Relaxed surfaces of Pb5Zr12N8 (P-6m2)

Miller indices refer to the conventional cell with roughly a = 3.3 Å, c = 45.0 Å. A slab's termination, or an adsorbate's site, needn't be the most stable one. Unless it was free, the lattice is the bulk crystal's, which may come from another functional.

A (0001) slab (8 N, 5 Pb and 12 Zr atoms), relaxed in r2SCAN:
25
Lattice="3.2672 0 0 -1.6336 2.8295 0 0 0 56.3279" pbc="T T F"
Pb 0 0 7.483
Zr 0 1.886 10.166
N 1.634 0.943 11.457
Zr 0 0 12.757
N 0 1.886 14.057
Zr 1.634 0.943 15.391
Pb 0 0 17.894
Zr 1.634 0.943 20.401
N 0 1.886 21.74
Zr 0 0 23.026
N 1.634 0.943 24.314
Zr 0 1.886 25.651
Pb 0 0 28.164
Zr 0 1.886 30.676
N 1.634 0.943 32.014
Zr 0 0 33.302
N 0 1.886 34.588
Zr 1.634 0.943 35.927
Pb 0 0 38.434
Zr 1.634 0.943 40.937
N 0 1.886 42.271
Zr 0 0 43.571
N 1.634 0.943 44.871
Zr 0 1.886 46.162
Pb 0 0 48.845
